Relaxed structures from a DFT study of a neutral As atom on N's site in H-covered GaN(0001)-2×2 with N adatoms

They can include metastable forms and reference structures, such as a clean host or a free molecule. Learned potentials proposed many of the starting structures, and made any amorphous part.

A slab (AsB3F9Ga60H15N62), relaxed in r2SCAN+rVV10 with the first 45 atoms held:
150
Lattice="11.0051 0 0 -5.5026 9.5307 0 0 0 27.5" pbc="T T F"
F 0.544 0.077 6
F 2.546 1.078 6
F 7.915 2.021 6
F 6.047 3.254 6
F 8.049 4.255 6
F 2.412 5.198 6
F 0.545 6.431 6
F 2.546 7.432 6
F -3.091 8.375 6
B 1.834 0 6.457
B 7.337 3.177 6.457
B 1.834 6.354 6.457
H 7.337 0 6.987
H -0.917 1.588 6.987
H 4.586 1.588 6.987
H 1.834 3.177 6.987
H -0.917 4.765 6.987
H 4.585 4.765 6.987
H -3.668 6.354 6.987
H -0.917 7.942 6.987
H 4.585 7.942 6.987
N 1.834 0 7.997
N 7.337 0 7.997
N -0.917 1.588 7.997
N 4.586 1.588 7.997
N 1.834 3.177 7.997
N 7.337 3.177 7.997
N -0.917 4.765 7.997
N 4.585 4.765 7.997
N -3.668 6.354 7.997
N 1.834 6.354 7.997
N -0.917 7.942 7.997
N 4.585 7.942 7.997
Ga 3.668 0 8.635
Ga 9.171 0 8.635
Ga 0.917 1.588 8.635
Ga 6.42 1.588 8.635
Ga -1.834 3.177 8.635
Ga 3.668 3.177 8.635
Ga 0.917 4.765 8.635
Ga 6.42 4.765 8.635
Ga -1.834 6.354 8.635
Ga 3.668 6.354 8.635
Ga -4.585 7.942 8.635
Ga 0.917 7.942 8.635
N 0.89 1.557 10.55
N 3.712 3.176 10.534
N 0.888 4.798 10.542
N 3.668 0.01 10.596
N 6.424 1.585 10.586
N -1.818 3.177 10.596
N 6.423 4.768 10.593
N 3.667 6.343 10.597
N -1.838 6.363 10.578
N 6.408 7.931 10.585
N 0.906 7.953 10.593
N 3.666 9.522 10.578
Ga 1.834 3.18 11.003
Ga 7.338 0.003 11.243
Ga 7.347 3.173 11.239
Ga -3.67 6.358 11.243
Ga 1.827 6.357 11.245
Ga 4.58 7.932 11.249
Ga -3.674 9.518 11.242
Ga 4.597 1.589 11.253
Ga 10.078 1.58 11.258
Ga -0.922 4.775 11.253
Ga 4.591 4.763 11.261
Ga -0.927 7.951 11.255
N 7.346 0.008 13.191
N 10.002 1.533 13.212
N 4.672 1.551 13.202
As 1.85 3.2 13.247
N 7.365 3.168 13.201
N -0.995 4.823 13.201
N 4.66 4.797 13.215
N -3.665 6.365 13.191
N 1.824 6.435 13.206
N 4.572 7.922 13.199
N -0.94 7.961 13.21
N -3.674 9.429 13.204
Ga 6.482 4.775 13.828
Ga 0.896 8 13.828
Ga 3.663 0.03 13.877
Ga 0.777 1.344 13.924
Ga 6.473 1.576 13.872
Ga -1.809 3.189 13.877
Ga 3.661 6.344 13.875
Ga -1.873 6.392 13.877
Ga 6.385 7.886 13.875
Ga 3.636 9.471 13.88
Ga 3.972 3.159 13.998
Ga 0.751 5.021 13.992
N 3.678 0.03 15.842
N 0.887 1.536 15.823
N 6.409 1.586 15.836
N -1.814 3.201 15.841
N 6.432 4.766 15.753
N -1.831 6.343 15.839
N 3.676 6.368 15.842
N 6.388 7.931 15.84
N 0.912 7.954 15.753
N 3.674 9.497 15.842
N 3.744 3.151 15.925
N 0.857 4.818 15.922
Ga 1.824 3.16 16.383
Ga 7.332 3.193 16.432
Ga 7.326 6.337 16.441
Ga -0.901 7.947 16.431
Ga 1.824 9.514 16.442
Ga 10.081 1.581 16.463
Ga 4.629 4.787 16.469
Ga 1.83 6.402 16.469
Ga -3.672 9.521 16.463
Ga 4.609 1.568 16.629
Ga -0.946 4.776 16.629
Ga 4.583 7.938 16.587
N 1.815 3.146 18.3
N 7.315 3.215 18.336
N 7.318 6.32 18.343
N -0.874 7.943 18.336
N 1.813 9.498 18.343
N 1.818 0.031 18.361
N -0.883 1.59 18.361
N 4.642 4.783 18.367
N 1.82 6.411 18.367
N 4.591 1.581 18.793
N -0.927 4.767 18.792
N 4.587 7.945 18.796
Ga 9.085 0.143 19.124
Ga 0.924 1.601 19.063
Ga 6.587 1.592 19.119
Ga 9.08 3.034 19.126
Ga 3.582 3.322 19.092
Ga 1.085 4.764 19.092
Ga 6.433 4.767 19.092
Ga 3.587 6.215 19.137
Ga -1.916 6.501 19.118
Ga -4.419 7.94 19.125
Ga 0.911 7.955 19.091
Ga -1.914 9.381 19.126
N 8.24 1.592 20.337
N 2.74 4.747 20.32
N -2.742 7.933 20.337
H 0.94 1.629 20.64
H 6.462 4.761 20.667
H 0.891 7.977 20.667
H 2.727 4.725 21.336
H 8.229 1.594 21.353
H -2.734 7.924 21.353
